Relaxed point defects in SbOF (Pnma)

Each is one defect in a periodic cell, named by the atoms that it adds and removes. Nearby atoms may have rearranged, and its site needn't be the most stable one. Unless it was free, the lattice is the bulk crystal's, which may come from another functional.

Sb in place of one O atom (F16O15Sb17, charge +2, atomic moments summing to 0.6 μB), loosely relaxed in r2SCAN+rVV10:
48
Lattice="0 8.1485 5.3604 0 8.1485 -5.3604 -8.8601 0 5.3604" pbc="T T T"
F -2.118 9.169 -2.873
Sb -5.079 7.247 -1.454
Sb -0.684 3.149 -1.333
Sb -0.7 7.213 -1.151
Sb -0.698 11.113 -1.154
O -0.444 5.143 -0.61
O -0.444 13.183 -0.61
F -2.463 3.284 -0.384
F -2.441 6.995 -0.265
F -6.774 9.161 -0.306
O -0.762 9.165 -0.278
F -2.439 11.337 -0.268
Sb -8.398 9.161 0.835
Sb -3.741 5.067 1.592
Sb -3.942 9.171 1.566
Sb -3.733 13.275 1.589
O -3.974 3.05 2.191
O -3.976 15.292 2.184
F -1.953 5.029 2.368
O -3.889 7.187 2.397
O -3.87 11.153 2.398
F -1.941 13.325 2.356
F -2.188 9.164 2.453
F -6.757 3.226 2.932
F -6.542 11.431 3.037
O -4.982 1.022 3.102
F -6.564 6.934 3.061
Sb -6.56 9.185 3.18
O -4.616 5.024 3.411
O -4.591 13.319 3.416
Sb -5.08 2.943 3.909
Sb -0.686 7.027 4.027
Sb -4.776 6.836 4.141
Sb -4.761 11.506 4.14
O -0.778 9.164 4.673
F -2.465 6.9 4.976
F -6.453 5.156 5.507
F -6.45 13.174 5.505
O -8.429 3.049 5.685
O -8.429 15.276 5.684
O -8.402 7.171 5.867
O -8.395 11.156 5.862
F -6.51 9.155 5.98
Sb -8.21 5.128 6.434
Sb -8.208 13.199 6.432
Sb -8.372 9.163 6.689
Sb -3.805 9.17 6.842
F -6.754 6.954 8.289

Sb in place of one O atom (F16O15Sb17, charge +4, atomic moments summing to 0.6 μB), loosely relaxed in r2SCAN+rVV10:
48
Lattice="0 8.1485 5.3604 0 8.1485 -5.3604 -8.8601 0 5.3604" pbc="T T T"
F -2.121 9.17 -2.626
Sb -0.736 3.106 -1.362
Sb -5.166 7.219 -1.442
Sb -0.707 6.997 -1.188
Sb -0.707 11.337 -1.191
O -0.563 5.087 -0.541
O -0.561 13.247 -0.544
F -2.517 3.234 -0.405
F -2.405 7.299 -0.2
F -2.408 11.048 -0.205
F -6.768 9.166 -0.099
Sb -8.502 9.165 0.873
Sb -3.608 9.169 1.323
Sb -3.706 1.019 1.577
Sb -3.772 4.991 1.575
Sb -3.768 13.344 1.576
F -1.748 9.17 1.895
O -4.009 3.085 2.218
O -4.007 15.251 2.219
F -2.011 5.059 2.416
F -2.006 13.283 2.416
O -3.995 7.578 2.487
O -3.992 10.761 2.488
F -6.791 3.151 2.847
O -4.922 1.019 3.193
Sb -6.789 9.168 3.24
O -4.69 5.167 3.338
F -6.791 6.972 3.298
F -6.791 11.366 3.289
O -4.688 13.169 3.339
Sb -5.167 2.968 3.917
Sb -0.735 7.078 3.995
Sb -4.822 6.942 4.167
Sb -4.824 11.394 4.168
O -8.354 9.168 4.448
O -0.796 9.166 4.609
F -2.515 6.956 4.953
F -6.521 13.165 5.549
F -6.519 5.157 5.555
O -8.481 3.024 5.675
O -8.478 15.308 5.671
O -8.543 7.134 5.901
O -8.546 11.2 5.899
F -6.157 9.163 5.985
Sb -8.259 5.082 6.484
Sb -8.07 9.167 6.546
Sb -8.259 13.25 6.482
F -6.79 7.032 8.21

Sb in place of one O atom (F16O15Sb17, charge -2, atomic moments summing to 0.5 μB), loosely relaxed in r2SCAN+rVV10:
48
Lattice="0 8.1485 5.3604 0 8.1485 -5.3604 -8.8601 0 5.3604" pbc="T T T"
F -2.157 9.166 -2.826
Sb -5.027 7.238 -1.549
Sb -0.629 3.098 -1.314
Sb -0.537 7.2 -1.208
Sb -0.535 11.134 -1.21
O -0.463 5.142 -0.571
O -0.464 13.193 -0.572
F -2.294 3.084 -0.271
F -2.323 7.063 -0.343
F -6.747 9.166 -0.3
O -0.604 9.167 -0.343
F -2.321 11.272 -0.343
Sb -8.34 9.167 0.963
Sb -3.734 5.094 1.473
Sb -3.735 13.239 1.474
Sb -3.921 9.167 1.555
O -3.9 3.003 2.122
O -3.905 15.333 2.119
O -3.929 7.042 2.293
O -3.927 11.292 2.294
F -2.005 5.005 2.439
F -2.079 9.169 2.415
F -2.006 13.34 2.439
F -6.795 3.068 2.931
O -4.986 1.021 3.005
O -4.834 4.943 3.138
Sb -6.355 9.165 3.084
O -4.837 13.391 3.137
F -7.006 6.183 3.463
F -7.007 12.15 3.465
Sb -5.024 2.949 3.815
Sb -5.116 6.807 4.001
Sb -0.632 7.089 4.047
Sb -5.116 11.527 4.002
O -0.544 9.168 4.57
F -2.296 7.106 5.093
O -8.355 3.082 5.701
O -8.355 15.253 5.701
F -6.428 4.999 5.823
F -6.428 13.332 5.821
O -8.325 7.152 5.869
O -8.325 11.183 5.868
F -6.429 9.165 6.04
Sb -8.288 5.087 6.505
Sb -8.288 13.249 6.503
Sb -8.31 9.168 6.662
Sb -3.763 9.168 6.757
F -6.797 7.121 8.288

F in place of one O atom (F41O39Sb40, charge +1), relaxed in r2SCAN+rVV10:
120
Lattice="8.8601 -8.1485 5.3604 -8.8601 -8.1485 5.3604 0 -12.2227 -5.3604" pbc="T T T"
Sb 0.624 -11.211 -4.185
F -2.077 -15.278 -2.908
F 2.038 -13.305 -2.403
O 3.93 -15.313 -2.192
Sb 3.796 -17.412 -1.502
Sb -5.073 -17.296 -1.514
Sb 3.755 -13.443 -1.467
Sb -0.658 -17.319 -1.158
Sb -0.661 -13.245 -1.173
Sb -0.654 -9.18 -1.184
Sb -0.641 -5.102 -1.188
O -0.522 -19.349 -0.461
O -0.538 -15.285 -0.464
O -0.52 -11.215 -0.483
O -0.516 -7.14 -0.491
O -0.5 -3.063 -0.493
F -2.371 -17.346 -0.164
F 6.498 -17.322 -0.243
F -2.378 -13.252 -0.197
F -2.37 -9.175 -0.215
F 2.365 -19.351 0.205
F 2.359 -15.262 0.169
F 2.365 -11.212 0.201
F 2.367 -7.158 0.178
F -6.468 -19.36 0.29
F -6.485 -15.271 0.262
O 0.522 -17.314 0.471
O 0.508 -13.25 0.464
O 0.507 -9.177 0.46
O 0.514 -5.105 0.462
O 0.51 -1.026 0.478
Sb 0.649 -19.35 1.173
Sb 0.642 -15.276 1.163
Sb 0.646 -11.21 1.159
Sb 0.636 -7.145 1.153
Sb 0.627 -3.072 1.168
Sb -3.806 -19.352 1.463
Sb 5.065 -19.361 1.499
Sb 5.07 -15.299 1.503
Sb -3.798 -15.232 1.481
Sb -3.789 -11.166 1.471
Sb 5.069 -11.228 1.473
Sb -3.793 -7.109 1.49
O 4.93 -21.389 2.196
O -4.03 -21.336 2.218
O -4.026 -17.371 2.214
O 4.938 -17.323 2.198
O 4.929 -13.253 2.177
O -3.95 -13.241 2.173
O -3.928 -9.157 2.185
O 4.927 -9.176 2.165
O -3.929 -5.085 2.195
F 6.792 -19.362 2.445
F 6.796 -15.286 2.443
F -2.084 -11.207 2.446
F 6.787 -11.212 2.431
F -2.07 -7.122 2.446
F -2.104 -23.392 2.47
F -2.161 -19.356 2.509
F -2.103 -15.305 2.463
F 2.055 -21.384 2.902
F 2.065 -17.314 2.897
F -6.789 -13.222 2.916
F 2.066 -13.25 2.894
F -6.793 -9.159 2.903
F 2.069 -9.174 2.896
F 2.075 -5.121 2.915
F -6.82 -17.259 2.954
F -5.116 -19.353 3.111
O -4.931 -11.189 3.138
O 3.923 -11.215 3.128
O 3.935 -7.148 3.137
O 3.913 -23.422 3.152
O 3.916 -19.354 3.151
O 3.924 -15.285 3.153
O -4.928 -15.248 3.166
O -4.932 -7.121 3.156
Sb 3.782 -21.382 3.847
Sb 3.794 -13.252 3.841
Sb 3.798 -9.212 3.836
Sb -5.067 -9.135 3.842
Sb 3.788 -17.319 3.851
Sb -5.103 -17.12 3.888
Sb -5.067 -13.152 3.851
Sb -0.626 -25.465 4.182
Sb -0.64 -21.386 4.185
Sb -0.64 -17.307 4.186
Sb -0.64 -13.23 4.19
Sb -0.653 -9.161 4.203
O -0.491 -27.504 4.869
O -0.502 -23.427 4.875
O -0.528 -19.348 4.887
O -0.515 -15.269 4.881
O -0.525 -11.195 4.894
F -2.383 -21.407 5.108
F -2.384 -17.291 5.111
F -2.376 -13.221 5.136
F 6.497 -13.242 5.127
F 6.502 -9.168 5.123
F -2.373 -9.14 5.187
F 2.352 -19.352 5.584
F 2.36 -15.277 5.581
F -6.481 -11.216 5.609
F 2.359 -11.199 5.575
O 0.511 -25.466 5.84
O 0.495 -21.387 5.843
O 0.496 -17.31 5.841
O 0.506 -13.232 5.838
O 0.512 -9.161 5.84
Sb 0.625 -23.423 6.537
Sb 0.626 -19.347 6.535
Sb 0.636 -15.273 6.533
Sb 0.642 -11.199 6.537
Sb -3.779 -15.307 6.842
Sb -3.797 -11.242 6.851
Sb 5.062 -11.198 6.857
O -3.944 -13.239 7.538
F -2.071 -15.277 7.804
F 2.06 -13.239 8.265
Sb -0.63 -17.323 9.54
